Relaxed crystal structures

Ag2HgSiSeS3 (Pc), relaxed in r2SCAN+rVV10:
{"group": "Pn", "cell": {"a": 7.976, "b": 6.812, "c": 6.682, "beta": 91.11}, "sites": [["Ag", "2a", 0, 0.8326, 0.005], ["Ag", "2a", 0.3026, 0.3152, 0.0569], ["Hg", "2a", 0.7591, 0.2927, 0.0439], ["Si", "2a", 0.5107, 0.814, 0.0099], ["Se", "2a", 0.5293, 0.8113, 0.35], ["S", "2a", 0.0125, 0.8964, 0.3883], ["S", "2a", 0.2277, 0.3415, 0.4145], ["S", "2a", 0.7842, 0.3315, 0.4188]]}

SiBr2Cl2 (C2/c), relaxed in r2SCAN+rVV10:
{"group": "C2/c", "cell": {"a": 11.553, "b": 5.479, "c": 10.792, "beta": 117.02}, "sites": [["Si", "4e", 0, 0.2215, 0.25], ["Br", "8f", 0.1236, 0.0079, 0.9271], ["Cl", "8f", 0.1135, 0.4354, 0.1963]]}

SiBr2Cl2 (P21/c), relaxed in r2SCAN+rVV10:
{"group": "P2_1/c", "cell": {"a": 9.82, "b": 6.434, "c": 9.881, "beta": 101.8}, "sites": [["Si", "4e", 0.2568, 0.4187, 0.1379], ["Cl", "4e", 0.4231, 0.4239, 0.2982], ["Cl", "4e", 0.2069, 0.1195, 0.0847], ["Br", "4e", 0.3084, 0.5839, -0.0384], ["Br", "4e", 0.0797, 0.5704, 0.2003]]}
